Relaxed structures from a DFT study of Ni substituting for Ti at the (011) twin boundary in C54 TiSi2

They can include metastable forms and reference structures, such as a clean host or a free molecule. Learned potentials proposed many of the starting structures, and made any amorphous part.

A periodic cell (NiSi64Ti31), relaxed in r2SCAN:
96
Lattice="9.5577 0 0 4.7789 8.228 8.5215 4.7789 -8.228 8.5215" pbc="T T T"
Ti 2.388 0.003 0.006
Ti 5.974 -2.055 2.132
Si 3.583 -0.726 2.13
Si 8.361 -0.725 2.129
Si 5.976 0.719 2.132
Si 10.747 0.718 2.13
Ti 3.582 2.054 2.13
Ti 8.361 2.054 2.129
Ti 7.17 -4.089 4.267
Si 4.771 -2.771 4.263
Si 9.554 -2.802 4.261
Si 7.161 -1.323 4.265
Si 11.942 -1.332 4.259
Ti 4.777 0.004 4.257
Ti 9.552 0.006 4.266
Si 7.163 1.341 4.266
Si 11.939 1.331 4.26
Si 4.782 2.786 4.261
Si 9.558 2.775 4.267
Ti 7.169 4.115 4.265
Si 8.364 -4.854 6.386
Si 13.134 -4.835 6.39
Si 5.966 -3.387 6.397
Si 10.743 -3.4 6.389
Ti 8.351 -2.067 6.385
Ti 13.13 -2.05 6.396
Si 5.965 -0.714 6.393
Si 10.745 -0.725 6.384
Si 8.351 0.721 6.392
Si 13.141 0.742 6.396
Ti 10.76 2.048 6.405
Ti 5.96 2.061 6.405
Si 8.37 3.394 6.39
Si 13.139 3.373 6.394
Si 5.977 4.84 6.386
Si 10.757 4.828 6.394
Ti 3.591 6.162 6.394
Ti 11.948 -8.221 8.518
Si 4.781 -6.888 8.514
Si 9.562 -6.898 8.52
Si 11.942 -5.451 8.515
Si 7.161 -5.443 8.522
Ti 9.557 -4.112 8.527
Ti 14.332 -4.115 8.518
Si 7.166 -2.783 8.523
Si 11.942 -2.791 8.517
Si 9.55 -1.342 8.519
Si 14.333 -1.311 8.52
Ti 7.138 0.024 8.535
Ti 11.95 -0.019 8.517
Si 9.56 1.34 8.519
Si 7.162 2.774 8.519
Ti 9.583 4.094 8.536
Ti 14.332 4.137 8.517
Si 11.947 5.426 8.52
Si 7.172 5.456 8.518
Si 4.78 6.904 8.518
Si 9.557 6.897 8.524
Si 14.302 1.329 8.57
Si 11.978 2.783 8.57
Ti 10.753 -2.062 10.649
Si 10.713 0.68 10.623
Ni 13.133 2.047 10.65
Si 6.014 3.436 10.621
Ti 15.526 6.172 10.648
Si 10.755 -4.833 10.651
Si 15.526 -4.833 10.652
Si 8.361 -3.389 10.652
Si 13.14 -3.39 10.652
Ti 15.527 -2.063 10.653
Si 13.142 -0.797 10.651
Si 8.361 -0.733 10.651
Si 6.011 0.678 10.682
Ti 8.361 2.056 10.65
Si 10.713 3.434 10.681
Si 8.362 4.848 10.653
Si 13.139 4.91 10.652
Si 11.977 1.33 12.735
Si 14.299 2.783 12.732
Ti 7.166 -4.112 12.778
Si 9.558 -2.782 12.779
Si 14.338 -2.789 12.785
Si 7.171 -1.341 12.784
Si 11.946 -1.31 12.783
Ti 9.583 0.023 12.77
Ti 14.331 -0.016 12.787
Si 16.722 1.341 12.783
Si 9.559 2.774 12.784
Ti 16.697 4.094 12.77
Ti 13.15 -2.052 14.907
Si 10.759 -0.713 14.91
Si 15.537 -0.727 14.918
Si 8.37 0.722 14.913
Si 13.139 0.741 14.91
Ti 15.519 2.048 14.896
Ti 10.76 2.064 14.897

A periodic cell (NiSi128Ti63), relaxed in r2SCAN with the first 40 atoms held:
192
Lattice="9.5577 5.9227 0 -9.5577 5.9227 0 0 0 23.9105" pbc="T T T"
Ti -0.637 1.711 0
Ti -4.143 4.672 0
Ti 0.637 4.673 0
Ti 5.416 4.672 0
Ti -5.416 7.634 0
Ti -0.637 7.634 0
Ti 4.142 7.634 0
Ti 0.637 10.595 0
Si -3 2.649 1.154
Si 1.779 2.649 1.154
Si -6.558 5.611 1.154
Si -1.779 5.611 1.154
Si 3 5.611 1.154
Si 7.779 5.611 1.154
Si -3 8.572 1.154
Si 1.779 8.572 1.154
Si 0.604 0.649 1.992
Si -5.383 3.61 1.992
Si -0.604 3.61 1.992
Si 4.175 3.611 1.992
Si -4.175 6.572 1.992
Si 0.604 6.572 1.992
Si 5.383 6.572 1.992
Si -0.604 9.533 1.992
Si 0.604 0.649 21.918
Si -5.383 3.61 21.918
Si -0.604 3.61 21.918
Si 4.175 3.611 21.918
Si -4.175 6.572 21.918
Si 0.604 6.572 21.918
Si 5.383 6.572 21.918
Si -0.604 9.533 21.918
Si -3 2.649 22.756
Si 1.779 2.649 22.756
Si -6.558 5.611 22.756
Si -1.779 5.611 22.756
Si 3 5.611 22.756
Si 7.779 5.611 22.756
Si -3 8.572 22.756
Si 1.779 8.572 22.756
Ti -1.78 1.574 3.03
Ti -3 4.535 3.028
Ti 1.779 4.535 3.03
Ti 6.559 4.535 3.029
Ti -6.556 7.497 3.029
Ti -1.779 7.496 3.028
Ti 2.999 7.497 3.032
Ti 1.778 10.457 3.03
Si 0.59 2.504 3.981
Si -5.366 5.465 3.978
Si -0.589 5.468 3.982
Si 4.191 5.466 3.98
Si -4.189 8.431 3.983
Si 0.586 8.427 3.983
Si 5.366 8.431 3.983
Si -0.59 11.391 3.979
Si -1.789 3.516 5.02
Si 2.993 3.52 5.025
Si -7.768 6.479 5.021
Si -2.99 6.477 5.02
Si 1.787 6.484 5.03
Si 6.565 6.48 5.024
Si -1.785 9.442 5.024
Si 2.992 9.443 5.026
Ti -0.595 1.481 5.981
Ti -4.184 4.44 5.983
Ti 0.598 4.438 5.979
Ti 5.376 4.442 5.984
Ti -5.373 7.398 5.981
Ti -0.598 7.401 5.995
Ti 4.178 7.399 5.981
Ti 0.598 10.364 5.976
Si -2.992 2.402 6.935
Si 1.788 2.396 6.934
Si -6.568 5.355 6.935
Si -1.79 5.356 6.927
Si 2.992 5.357 6.936
Si 7.766 5.36 6.929
Si -2.989 8.327 6.929
Si 1.789 8.318 6.938
Si 0.598 0.45 7.971
Si -5.372 3.413 7.986
Si -0.585 3.418 7.982
Si 4.192 3.414 7.978
Si -4.183 6.372 7.976
Si 0.592 6.385 8.003
Si 5.366 6.373 7.987
Si -0.588 9.347 7.985
Ti -1.781 1.386 8.927
Ti -2.992 4.342 8.931
Ti 1.78 4.333 8.925
Ti 6.571 4.337 8.934
Ti -6.554 7.305 8.93
Ti -1.773 7.294 8.912
Ti 1.773 10.263 8.934
Ti 2.977 7.311 8.964
Si -0.594 5.243 9.94
Si -0.599 11.19 9.946
Si 0.61 2.292 9.962
Si -5.37 5.274 9.961
Si 4.182 5.26 9.963
Si -4.158 8.236 9.967
Si 0.567 8.199 9.962
Si 5.389 8.225 9.968
Si -1.775 3.264 10.809
Si 2.999 3.262 10.803
Si -7.769 6.22 10.802
Si -3.02 6.225 10.787
Si 1.796 6.182 10.806
Si 6.568 6.218 10.804
Si -1.713 9.197 10.816
Si 3.008 9.204 10.809
Ti -0.624 1.237 11.956
Ti -4.116 4.216 11.955
Ti 0.644 4.154 11.956
Ti 5.439 4.177 11.956
Ti -5.388 7.181 11.956
Ni -0.537 7.225 11.962
Ti 4.143 7.165 11.956
Ti 0.618 10.144 11.955
Si -1.774 3.266 13.102
Si 3 3.263 13.108
Si -7.77 6.218 13.111
Si -3.018 6.225 13.125
Si 1.798 6.18 13.105
Si 6.567 6.218 13.108
Si -1.714 9.197 13.096
Si 3.009 9.204 13.103
Si -5.369 5.274 13.95
Si 4.181 5.261 13.947
Si -4.158 8.236 13.945
Si 5.389 8.225 13.944
Si 0.609 2.292 13.951
Si -0.593 5.246 13.97
Si 0.569 8.199 13.951
Si -0.6 11.191 13.963
Ti 2.977 7.312 14.946
Ti -1.781 1.388 14.982
Ti -2.993 4.341 14.98
Ti 1.78 4.333 14.987
Ti 6.57 4.336 14.977
Ti -6.554 7.306 14.98
Ti -1.773 7.294 14.999
Ti 1.773 10.262 14.978
Si 0.597 0.449 15.941
Si -5.371 3.413 15.924
Si -0.586 3.417 15.928
Si 4.191 3.413 15.933
Si -4.183 6.372 15.937
Si 0.592 6.386 15.909
Si 5.366 6.373 15.925
Si -0.59 9.346 15.927
Si -2.992 2.403 16.975
Si 1.787 2.397 16.975
Si -6.568 5.355 16.977
Si -1.79 5.355 16.984
Si 2.992 5.356 16.975
Si 7.765 5.359 16.982
Si -2.99 8.327 16.981
Si 1.787 8.319 16.973
Ti -0.596 1.479 17.931
Ti -4.184 4.442 17.926
Ti 0.598 4.44 17.93
Ti 5.375 4.444 17.924
Ti -5.373 7.396 17.931
Ti -0.598 7.4 17.918
Ti 4.178 7.398 17.931
Ti 0.598 10.365 17.934
Si -1.788 3.515 18.891
Si 2.993 3.52 18.885
Si -7.768 6.48 18.888
Si -2.991 6.479 18.89
Si 1.787 6.485 18.879
Si 6.565 6.48 18.887
Si -1.786 9.441 18.887
Si 2.992 9.443 18.885
Si 0.591 2.505 19.929
Si -5.367 5.467 19.931
Si -0.588 5.469 19.927
Si 4.191 5.467 19.929
Si -4.19 8.432 19.928
Si 0.586 8.427 19.928
Si 5.366 8.432 19.928
Si -0.589 11.391 19.931
Ti -1.779 1.574 20.88
Ti -3 4.534 20.884
Ti 1.779 4.534 20.881
Ti 6.558 4.535 20.883
Ti -6.556 7.499 20.88
Ti -1.778 7.497 20.881
Ti 3 7.498 20.878
Ti 1.778 10.457 20.882

A periodic cell (NiSi128Ti63), relaxed in r2SCAN with the first 40 atoms held:
192
Lattice="9.5577 5.9227 0 -9.5577 5.9227 0 0 0 23.9105" pbc="T T T"
Ti -0.637 1.711 0
Ti -4.143 4.672 0
Ti 0.637 4.673 0
Ti 5.416 4.672 0
Ti -5.416 7.634 0
Ti -0.637 7.634 0
Ti 4.142 7.634 0
Ti 0.637 10.595 0
Si -3 2.649 1.154
Si 1.779 2.649 1.154
Si -6.558 5.611 1.154
Si -1.779 5.611 1.154
Si 3 5.611 1.154
Si 7.779 5.611 1.154
Si -3 8.572 1.154
Si 1.779 8.572 1.154
Si 0.604 0.649 1.992
Si -5.383 3.61 1.992
Si -0.604 3.61 1.992
Si 4.175 3.611 1.992
Si -4.175 6.572 1.992
Si 0.604 6.572 1.992
Si 5.383 6.572 1.992
Si -0.604 9.533 1.992
Si 0.604 0.649 21.918
Si -5.383 3.61 21.918
Si -0.604 3.61 21.918
Si 4.175 3.611 21.918
Si -4.175 6.572 21.918
Si 0.604 6.572 21.918
Si 5.383 6.572 21.918
Si -0.604 9.533 21.918
Si -3 2.649 22.756
Si 1.779 2.649 22.756
Si -6.558 5.611 22.756
Si -1.779 5.611 22.756
Si 3 5.611 22.756
Si 7.779 5.611 22.756
Si -3 8.572 22.756
Si 1.779 8.572 22.756
Ti -1.778 1.575 3.026
Ti -2.999 4.537 3.028
Ti 1.781 4.533 3.03
Ti 6.558 4.536 3.041
Ti -6.558 7.497 3.032
Ti -1.776 7.494 3.024
Ti 3.001 7.5 3.03
Ti 1.774 10.457 3.03
Si 0.587 2.5 3.982
Si -5.368 5.468 3.979
Si -0.588 5.464 3.978
Si 4.195 5.477 3.976
Si -4.187 8.425 3.973
Si 0.591 8.427 3.982
Si 5.367 8.425 3.974
Si -0.592 11.389 3.984
Si -1.781 3.521 5.021
Si 3 3.518 5.019
Si -7.774 6.485 5.033
Si -2.988 6.478 5.02
Si 1.794 6.483 5.02
Si 6.574 6.492 5.04
Si 2.992 9.443 5.029
Si -1.785 9.457 5.044
Ti -0.603 1.472 5.99
Ti -4.185 4.437 5.978
Ti 0.6 4.443 5.978
Ti 5.386 4.433 5.964
Ti -5.366 7.398 5.979
Ti -0.596 7.394 5.973
Ti 4.196 7.397 5.982
Ti 0.575 10.368 6.008
Si -2.986 2.386 6.918
Si 1.801 2.405 6.929
Si -6.558 5.354 6.931
Si -1.784 5.355 6.933
Si 3.001 5.367 6.93
Si -2.987 8.267 6.874
Si 1.794 8.312 6.926
Si 7.74 5.319 6.961
Si 4.186 3.412 7.947
Si 0.602 0.461 7.963
Si -5.363 3.41 7.98
Si -0.582 3.408 7.964
Si -4.186 6.389 7.998
Si 0.587 6.365 7.976
Si 5.388 6.373 8.011
Si -0.525 9.268 7.962
Ti -1.773 1.403 8.935
Ti -2.994 4.341 8.926
Ti 1.799 4.345 8.926
Ni 6.441 4.395 8.911
Ti -6.528 7.334 8.933
Ti -1.784 7.301 8.928
Ti 3.025 7.284 8.924
Ti 1.771 10.268 8.928
Si -4.146 8.242 9.946
Si 0.602 2.32 9.966
Si -5.381 5.27 9.966
Si -0.6 5.274 9.971
Si 4.131 5.28 10.004
Si 0.609 8.231 9.979
Si 5.393 8.209 9.953
Si -0.54 11.248 9.961
Si -1.837 9.274 10.736
Si -1.779 3.28 10.809
Si 3.002 3.259 10.805
Si -7.767 6.243 10.805
Si -3.012 6.224 10.803
Si 1.784 6.233 10.805
Si 6.566 6.202 10.79
Si 3.004 9.191 10.799
Ti -0.653 7.18 11.945
Ti 0.604 10.127 11.93
Ti -0.644 1.249 11.954
Ti -4.146 4.196 11.959
Ti 0.636 4.215 11.958
Ti 5.409 4.212 11.974
Ti -5.407 7.172 11.952
Ti 4.152 7.173 11.959
Si -1.772 3.275 13.114
Si 3.003 3.272 13.11
Si -7.799 6.23 13.11
Si -3.007 6.237 13.101
Si 1.777 6.236 13.109
Si 6.554 6.247 13.111
Si -1.784 9.211 13.069
Si 2.991 9.198 13.106
Si -5.388 5.274 13.943
Si -0.612 5.279 13.941
Si -4.181 8.231 13.949
Si 0.596 8.228 13.945
Si -0.612 11.191 13.947
Si 0.601 2.31 13.952
Si 4.169 5.277 13.954
Si 5.374 8.236 13.958
Ti -1.779 1.389 14.985
Ti -3.004 4.348 14.979
Ti 1.776 4.347 14.981
Ti 6.554 4.346 14.965
Ti -6.563 7.309 14.975
Ti -1.785 7.314 14.973
Ti 2.994 7.314 14.977
Ti 1.769 10.268 14.982
Si 0.586 0.455 15.933
Si -5.373 3.412 15.936
Si -0.594 3.415 15.937
Si 4.185 3.412 15.936
Si -4.194 6.374 15.934
Si 0.584 6.378 15.931
Si 5.367 6.374 15.935
Si -0.596 9.341 15.925
Si -2.996 2.403 16.977
Si 1.786 2.401 16.977
Si -6.571 5.365 16.976
Si -1.792 5.363 16.975
Si 2.987 5.364 16.976
Si 7.763 5.36 16.976
Si -2.994 8.326 16.973
Si 1.784 8.324 16.977
Ti -0.6 1.479 17.932
Ti -4.187 4.445 17.928
Ti 0.594 4.446 17.927
Ti 5.371 4.444 17.929
Ti -5.377 7.402 17.933
Ti -0.599 7.402 17.931
Ti 4.181 7.401 17.934
Ti 0.592 10.367 17.926
Si -1.789 3.522 18.886
Si 2.989 3.521 18.887
Si -7.772 6.482 18.885
Si -2.993 6.484 18.885
Si 1.787 6.484 18.885
Si 6.563 6.483 18.885
Si -1.791 9.445 18.885
Si 2.989 9.444 18.886
Si 0.588 2.508 19.928
Si -5.369 5.469 19.93
Si -0.591 5.468 19.929
Si 4.189 5.47 19.93
Si -4.191 8.432 19.929
Si 0.588 8.431 19.929
Si 5.367 8.433 19.929
Si -0.591 11.391 19.929
Ti -1.779 1.575 20.881
Ti -3 4.535 20.884
Ti 1.778 4.534 20.884
Ti 6.557 4.535 20.883
Ti -6.559 7.499 20.88
Ti -1.779 7.499 20.88
Ti 2.999 7.498 20.881
Ti 1.778 10.457 20.883

A slab (NiSi128Ti63), relaxed in r2SCAN with the first 40 atoms held:
192
Lattice="9.5577 5.9227 0 -9.5577 5.9227 0 0 0 36.36" pbc="T T F"
Si 0.636 0.672 14.702
Si -5.349 3.63 14.705
Si -0.57 3.63 14.705
Si 4.209 3.63 14.705
Si -4.143 6.595 14.702
Si 0.636 6.595 14.702
Si 5.415 6.595 14.702
Si -0.57 9.553 14.705
Si -2.964 2.669 15.547
Si 1.815 2.669 15.547
Si -6.527 5.633 15.548
Si -1.748 5.633 15.548
Si 3.031 5.633 15.548
Si 7.81 5.633 15.548
Si -2.964 8.592 15.547
Si 1.815 8.592 15.547
Ti -0.604 1.732 16.701
Ti -4.108 4.691 16.7
Ti 0.671 4.692 16.7
Ti 5.45 4.691 16.7
Ti -5.383 7.656 16.701
Ti -0.604 7.655 16.701
Ti 4.175 7.655 16.701
Ti 0.671 10.614 16.7
Si -2.963 2.673 17.856
Si 1.816 2.673 17.856
Si -6.526 5.635 17.856
Si -1.747 5.635 17.856
Si 3.032 5.635 17.856
Si 7.811 5.635 17.856
Si -2.963 8.596 17.856
Si 1.816 8.596 17.856
Si 0.637 0.671 18.694
Si -5.348 3.632 18.695
Si -0.569 3.632 18.695
Si 4.21 3.632 18.695
Si -4.142 6.594 18.694
Si 0.637 6.594 18.694
Si 5.416 6.594 18.694
Si -0.569 9.555 18.695
Si -0.215 3.078 6.499
Si 4.565 3.078 6.498
Si -0.214 9.001 6.498
Si 4.565 9 6.499
Si -5.43 5.34 6.906
Si -0.651 5.34 6.906
Si 4.128 5.34 6.906
Si -0.651 11.263 6.906
Ti -2.95 4.286 7.746
Ti 1.828 4.286 7.747
Ti 6.607 4.286 7.746
Ti 1.828 10.209 7.747
Ti -1.768 1.413 7.801
Ti -6.547 7.336 7.801
Ti -1.767 7.336 7.801
Ti 3.011 7.336 7.801
Si -8.89 6.335 8.734
Si -4.11 6.335 8.734
Si 0.668 6.335 8.734
Si 5.447 6.335 8.734
Si -5.333 3.397 8.818
Si -0.554 3.397 8.818
Si 4.225 3.397 8.818
Si -0.554 9.319 8.818
Si -2.967 2.441 9.727
Si 1.812 2.441 9.727
Si -6.502 5.354 9.726
Si -1.723 5.354 9.726
Si 3.056 5.354 9.726
Si 7.835 5.354 9.726
Si -2.967 8.363 9.727
Si 1.812 8.363 9.727
Ti -0.564 1.477 10.704
Ti -4.131 4.471 10.728
Ti 0.648 4.471 10.728
Ti 5.426 4.471 10.728
Ti -5.343 7.4 10.703
Ti -0.564 7.4 10.703
Ti 4.215 7.4 10.703
Ti 0.648 10.394 10.728
Si -1.753 3.527 11.686
Si 3.026 3.527 11.686
Si -7.726 6.507 11.668
Si -2.947 6.507 11.669
Si 1.831 6.507 11.668
Si 6.61 6.507 11.668
Si -1.753 9.45 11.686
Si 3.026 9.45 11.686
Si 0.622 2.517 12.719
Si -5.333 5.481 12.723
Si -0.554 5.48 12.723
Si 4.224 5.48 12.723
Si -4.157 8.44 12.718
Si 0.622 8.44 12.719
Si 5.4 8.44 12.719
Si -0.554 11.403 12.723
Ti -1.749 1.593 13.671
Ti -2.965 4.554 13.672
Ti 1.814 4.553 13.672
Ti 6.593 4.554 13.672
Ti -6.528 7.516 13.671
Ti -1.749 7.515 13.671
Ti 3.03 7.516 13.671
Ti 1.814 10.476 13.672
Ti -1.745 1.594 19.73
Ti -2.967 4.557 19.73
Ti 1.812 4.555 19.725
Ti 6.592 4.557 19.729
Ti -6.524 7.52 19.728
Ti -1.744 7.519 19.73
Ti 3.034 7.515 19.726
Ti 1.813 10.478 19.727
Si 0.622 2.531 20.683
Si -5.335 5.494 20.681
Si -0.555 5.486 20.68
Si 4.223 5.487 20.68
Si 0.624 8.449 20.683
Si 5.399 8.448 20.68
Si -4.157 8.454 20.681
Si -0.555 11.407 20.681
Si -1.756 3.541 21.725
Si 3.018 3.544 21.725
Si -7.74 6.504 21.717
Si -2.956 6.504 21.724
Si 1.822 6.49 21.72
Si 6.596 6.498 21.723
Si -1.759 9.467 21.733
Si 3.027 9.456 21.719
Ti -0.566 1.499 22.675
Ti -4.144 4.46 22.673
Ti 0.622 4.459 22.685
Ti 5.4 4.463 22.688
Ti -5.339 7.431 22.676
Ti -0.567 7.417 22.681
Ti 4.216 7.415 22.681
Ti 0.628 10.385 22.684
Si -2.953 2.415 23.635
Si 1.824 2.424 23.634
Si -6.524 5.397 23.608
Si -1.759 5.376 23.643
Si 7.786 5.386 23.642
Si -2.959 8.349 23.645
Si 1.82 8.33 23.608
Si 3.012 5.379 23.651
Si 0.623 0.462 24.661
Si -5.332 3.438 24.665
Si -0.563 3.428 24.687
Si 4.225 3.438 24.704
Si -4.141 6.385 24.657
Si 0.621 6.361 24.67
Si 5.405 6.384 24.689
Si -0.577 9.371 24.681
Ti 1.831 10.255 25.544
Ti -6.536 7.333 25.63
Ti -1.746 7.331 25.639
Ti 3.02 7.344 25.626
Ti -1.754 1.408 25.657
Ti -2.959 4.343 25.656
Ti 1.816 4.335 25.683
Ti 6.613 4.348 25.686
Si -5.355 5.334 26.597
Si -4.116 8.227 26.649
Si 0.638 8.216 26.578
Si 5.43 8.235 26.642
Si -0.579 11.197 26.599
Si 0.641 2.283 26.653
Si -0.578 5.304 26.67
Si 4.186 5.318 26.66
Si -7.747 6.224 27.521
Si -2.95 6.254 27.541
Si 3.086 9.262 27.526
Si -1.726 3.287 27.643
Si 1.816 6.269 27.552
Si 6.572 6.266 27.564
Si 3.034 3.256 27.672
Si -1.707 9.242 27.669
Ni 0.782 10.124 28.127
Ti -0.619 1.198 28.611
Ti 0.646 4.236 28.584
Ti -4.205 4.312 28.552
Ti 5.382 4.253 28.571
Ti -5.374 7.117 28.609
Ti -0.575 7.168 28.623
Ti 4.162 7.232 28.623
Si 1.683 8.336 29.243
Si 1.71 2.083 29.457
Si -3.074 2.346 29.462
Si -3.03 8.198 29.478
Si -7.399 5.684 29.767
Si -2.579 5.92 29.85
Si 6.763 6.023 29.901
Si 1.977 6.108 29.898

A slab (NiSi128Ti63), relaxed in r2SCAN with the first 40 atoms held:
192
Lattice="9.5577 5.9227 0 -9.5577 5.9227 0 0 0 36.36" pbc="T T F"
Si 0.636 0.672 14.702
Si -5.349 3.63 14.705
Si -0.57 3.63 14.705
Si 4.209 3.63 14.705
Si -4.143 6.595 14.702
Si 0.636 6.595 14.702
Si 5.415 6.595 14.702
Si -0.57 9.553 14.705
Si -2.964 2.669 15.547
Si 1.815 2.669 15.547
Si -6.527 5.633 15.548
Si -1.748 5.633 15.548
Si 3.031 5.633 15.548
Si 7.81 5.633 15.548
Si -2.964 8.592 15.547
Si 1.815 8.592 15.547
Ti -0.604 1.732 16.701
Ti -4.108 4.691 16.7
Ti 0.671 4.692 16.7
Ti 5.45 4.691 16.7
Ti -5.383 7.656 16.701
Ti -0.604 7.655 16.701
Ti 4.175 7.655 16.701
Ti 0.671 10.614 16.7
Si -2.963 2.673 17.856
Si 1.816 2.673 17.856
Si -6.526 5.635 17.856
Si -1.747 5.635 17.856
Si 3.032 5.635 17.856
Si 7.811 5.635 17.856
Si -2.963 8.596 17.856
Si 1.816 8.596 17.856
Si 0.637 0.671 18.694
Si -5.348 3.632 18.695
Si -0.569 3.632 18.695
Si 4.21 3.632 18.695
Si -4.142 6.594 18.694
Si 0.637 6.594 18.694
Si 5.416 6.594 18.694
Si -0.569 9.555 18.695
Si -0.215 3.078 6.498
Si 4.566 3.078 6.498
Si -0.216 9.001 6.498
Si 4.566 9 6.499
Si -5.43 5.34 6.906
Si -0.651 5.34 6.906
Si 4.128 5.34 6.906
Si -0.651 11.263 6.906
Ti -2.95 4.286 7.747
Ti 1.828 4.285 7.746
Ti 6.608 4.286 7.747
Ti 1.828 10.209 7.746
Ti -1.768 1.413 7.801
Ti -6.546 7.336 7.801
Ti -1.768 7.336 7.801
Ti 3.011 7.336 7.801
Si -8.89 6.335 8.734
Si -4.111 6.335 8.734
Si 0.668 6.335 8.734
Si 5.447 6.335 8.734
Si -5.333 3.397 8.818
Si -0.554 3.397 8.818
Si 4.225 3.397 8.818
Si -0.554 9.32 8.818
Si -2.967 2.441 9.727
Si 1.812 2.441 9.727
Si -6.502 5.354 9.726
Si -1.723 5.354 9.726
Si 3.056 5.354 9.726
Si 7.835 5.354 9.726
Si -2.967 8.363 9.727
Si 1.812 8.363 9.727
Ti -0.564 1.477 10.704
Ti -4.131 4.471 10.728
Ti 0.648 4.471 10.728
Ti 5.426 4.471 10.728
Ti -5.343 7.4 10.703
Ti -0.564 7.4 10.703
Ti 4.215 7.4 10.703
Ti 0.648 10.393 10.728
Si -1.753 3.527 11.686
Si 3.026 3.527 11.686
Si -7.726 6.507 11.668
Si -2.947 6.507 11.668
Si 1.831 6.507 11.668
Si 6.61 6.507 11.668
Si -1.753 9.45 11.686
Si 3.026 9.45 11.686
Si 0.622 2.518 12.719
Si -5.333 5.48 12.723
Si -0.554 5.481 12.723
Si 4.224 5.48 12.723
Si -4.157 8.44 12.719
Si 0.621 8.44 12.719
Si 5.4 8.44 12.719
Si -0.554 11.403 12.723
Ti -1.749 1.593 13.67
Ti -2.965 4.554 13.672
Ti 1.814 4.554 13.672
Ti 6.593 4.554 13.672
Ti -6.528 7.515 13.671
Ti -1.749 7.516 13.671
Ti 3.03 7.516 13.671
Ti 1.814 10.476 13.672
Ti -1.745 1.594 19.726
Ti -2.965 4.554 19.726
Ti 1.813 4.557 19.73
Ti 6.592 4.558 19.727
Ti -6.522 7.517 19.73
Ti -1.745 7.517 19.729
Ti 3.034 7.518 19.727
Ti 1.813 10.478 19.729
Si 0.623 2.525 20.681
Si -5.332 5.483 20.681
Si -0.556 5.488 20.682
Si 4.224 5.491 20.681
Si 5.401 8.448 20.683
Si -4.154 8.454 20.683
Si 0.623 8.451 20.685
Si -0.554 11.413 20.682
Si -1.756 3.533 21.723
Si 3.025 3.542 21.724
Si -7.735 6.499 21.723
Si -2.962 6.49 21.718
Si 1.824 6.5 21.723
Si 6.606 6.503 21.723
Si -1.755 9.467 21.721
Si 3.025 9.461 21.725
Ti -0.556 1.499 22.685
Ti -4.15 4.447 22.681
Ti 0.636 4.452 22.67
Ti 5.407 4.469 22.679
Ti -5.344 7.417 22.673
Ti -0.564 7.423 22.683
Ti 4.22 7.423 22.69
Ti 0.63 10.387 22.681
Si -2.946 2.415 23.646
Si 1.826 2.416 23.639
Si -6.54 5.376 23.646
Si -1.75 5.371 23.621
Si 3.022 5.386 23.643
Si 7.803 5.389 23.641
Si 1.83 8.346 23.638
Si -2.968 8.356 23.614
Si 0.634 0.454 24.684
Si -5.335 3.436 24.697
Si -0.55 3.425 24.674
Si 4.213 3.439 24.665
Si -4.159 6.36 24.654
Si 0.646 6.377 24.654
Si 5.407 6.377 24.688
Si -0.555 9.367 24.684
Ti -2.937 4.35 25.642
Ti 6.615 4.341 25.641
Ti -6.534 7.337 25.643
Ti -1.755 7.323 25.554
Ti 3.034 7.326 25.649
Ti -1.739 1.412 25.667
Ti 1.825 4.343 25.652
Ti 1.822 10.251 25.67
Si -5.377 5.276 26.627
Si -0.548 5.301 26.581
Si 0.677 8.188 26.597
Si -4.141 8.26 26.557
Si 0.646 2.33 26.679
Si 4.238 5.289 26.66
Si 5.441 8.262 26.676
Si -0.558 11.199 26.663
Si -7.767 6.239 27.55
Si -3.021 6.264 27.459
Si 1.93 6.195 27.556
Si 6.589 6.242 27.551
Si 3.038 3.313 27.65
Si -1.739 3.365 27.732
Si -1.732 9.246 27.656
Si 3.004 9.185 27.702
Ni -0.71 7.212 28.174
Ti -5.363 7.223 28.525
Ti -0.617 1.244 28.613
Ti 5.486 4.148 28.582
Ti -4.145 4.376 28.619
Ti 4.242 7.156 28.643
Ti 0.637 10.075 28.593
Ti 0.573 4.347 28.667
Si 1.716 2.217 29.413
Si -2.793 7.741 29.397
Si 1.462 7.808 29.428
Si -3.074 2.324 29.495
Si -1.774 5.402 29.463
Si 2.509 5.667 29.818
Si -7.227 5.852 29.807
Si 6.847 5.987 29.877
